Relaxed crystal structures

Lu7Pd2Te2 (Imm2), relaxed in r2SCAN:
{"group": "Imm2", "cell": {"a": 3.887, "b": 15.202, "c": 9.47}, "sites": [["Lu", "2a", 0, 0, 0], ["Lu", "4d", 0, 0.1307, 0.4136], ["Lu", "4d", 0, 0.3161, 0.6241], ["Lu", "4d", 0, 0.357, 0.2664], ["Pd", "4d", 0, 0.2368, 0.9303], ["Te", "2a", 0, 0, 0.6583], ["Te", "2b", 0, 0.5, 0.7636]]}

Lu7Ni2Te2 (Imm2), relaxed in r2SCAN:
{"group": "Imm2", "cell": {"a": 3.786, "b": 15.062, "c": 9.4}, "sites": [["Lu", "2a", 0, 0, 0], ["Lu", "4d", 0, 0.1346, 0.4173], ["Lu", "4d", 0, 0.3136, 0.6223], ["Lu", "4d", 0, 0.3541, 0.2735], ["Ni", "4d", 0, 0.2367, 0.9312], ["Te", "2a", 0, 0, 0.6608], ["Te", "2b", 0, 0.5, 0.7653]]}

Zr7Ni2Te2 (Imm2), relaxed in r2SCAN:
{"group": "Imm2", "cell": {"a": 3.645, "b": 14.395, "c": 8.917}, "sites": [["Zr", "2a", 0, 0, 0], ["Zr", "4d", 0, 0.1357, 0.4187], ["Zr", "4d", 0, 0.3155, 0.6242], ["Zr", "4d", 0, 0.3462, 0.2605], ["Ni", "4d", 0, 0.2367, 0.9347], ["Te", "2a", 0, 0, 0.6688], ["Te", "2b", 0, 0.5, 0.7665]]}

Sc7Ni2Te2 (Imm2), no spin, relaxed in r2SCAN:
{"group": "Imm2", "cell": {"a": 3.671, "b": 14.341, "c": 8.999}, "sites": [["Sc", "2a", 0, 0, 0], ["Sc", "4d", 0, 0.1346, 0.416], ["Sc", "4d", 0, 0.3131, 0.6224], ["Sc", "4d", 0, 0.354, 0.273], ["Ni", "4d", 0, 0.2355, 0.9345], ["Te", "2a", 0, 0, 0.6629], ["Te", "2b", 0, 0.5, 0.7621]]}

Sc7Co2Te2 (Imm2), no spin, relaxed in r2SCAN:
{"group": "Imm2", "cell": {"a": 3.65, "b": 14.388, "c": 8.905}, "sites": [["Sc", "2a", 0, 0, 0], ["Sc", "4d", 0, 0.1364, 0.4185], ["Sc", "4d", 0, 0.312, 0.6296], ["Sc", "4d", 0, 0.353, 0.2755], ["Co", "4d", 0, 0.2338, 0.9371], ["Te", "2a", 0, 0, 0.6637], ["Te", "2b", 0, 0.5, 0.7646]]}

Lu7Ru2Te2 (Imm2), relaxed in r2SCAN:
{"group": "Imm2", "cell": {"a": 3.896, "b": 15.445, "c": 9.069}, "sites": [["Lu", "2a", 0, 0, 0], ["Lu", "4d", 0, 0.1356, 0.4148], ["Lu", "4d", 0, 0.3156, 0.6283], ["Lu", "4d", 0, 0.3486, 0.2591], ["Ru", "4d", 0, 0.2369, 0.9348], ["Te", "2a", 0, 0, 0.6617], ["Te", "2b", 0, 0.5, 0.7638]]}

Lu7Ru2Te2 (Imm2), no spin, relaxed in r2SCAN:
{"group": "Imm2", "cell": {"a": 3.883, "b": 15.31, "c": 9.158}, "sites": [["Lu", "2a", 0, 0, 0], ["Lu", "4d", 0, 0.135, 0.4191], ["Lu", "4d", 0, 0.3148, 0.6318], ["Lu", "4d", 0, 0.3518, 0.2663], ["Ru", "4d", 0, 0.2355, 0.9366], ["Te", "2a", 0, 0, 0.6624], ["Te", "2b", 0, 0.5, 0.7675]]}

Sc7Pt2Te2 (Imm2), relaxed in r2SCAN:
{"group": "Imm2", "cell": {"a": 3.785, "b": 14.487, "c": 9.015}, "sites": [["Sc", "2a", 0, 0, 0], ["Sc", "4d", 0, 0.1306, 0.414], ["Sc", "4d", 0, 0.3145, 0.6281], ["Sc", "4d", 0, 0.3567, 0.2692], ["Pt", "4d", 0, 0.2363, 0.9333], ["Te", "2a", 0, 0, 0.6625], ["Te", "2b", 0, 0.5, 0.7604]]}
